Relaxed crystal structures

VZnAl2 (P4/mmm), relaxed in r2SCAN:
{"group": "P4/mmm", "cell": {"a": 3.937, "c": 3.724}, "sites": [["V", "1a", 0, 0, 0], ["Zn", "1c", 0.5, 0.5, 0], ["Al", "2e", 0, 0.5, 0.5]]}

VZnAl2 (I4/mmm), relaxed in r2SCAN:
{"group": "I4/mmm", "cell": {"a": 3.76, "c": 8.212}, "sites": [["V", "2a", 0, 0, 0], ["Zn", "2b", 0, 0, 0.5], ["Al", "4d", 0, 0.5, 0.25]]}

YZr3Al8 (R3m), relaxed in r2SCAN:
{"group": "R3m", "cell": {"a": 5.362, "c": 26.325}, "sites": [["Y", "3a", 0, 0, 0], ["Zr", "3a", 0, 0, 0.1264], ["Zr", "3a", 0, 0, 0.5005], ["Zr", "3a", 0, 0, 0.6232], ["Al", "3a", 0, 0, 0.3122], ["Al", "3a", 0, 0, 0.8128], ["Al", "9b", 0.1663, 0.8337, 0.3976], ["Al", "9b", 0.1676, 0.8324, 0.8945]]}

YZr3Al8 (P3m1), relaxed in r2SCAN:
{"group": "P3m1", "cell": {"a": 5.33, "c": 8.876}, "sites": [["Y", "1b", "1/3", "2/3", 0.065], ["Zr", "1b", "1/3", "2/3", 0.4364], ["Zr", "1c", "2/3", "1/3", 0.5651], ["Zr", "1c", "2/3", "1/3", 0.9265], ["Al", "1a", 0, 0, -0.0017], ["Al", "1a", 0, 0, 0.5009], ["Al", "3d", 0.8295, 0.1705, 0.2557], ["Al", "3d", 0.1702, 0.8298, 0.7451]]}
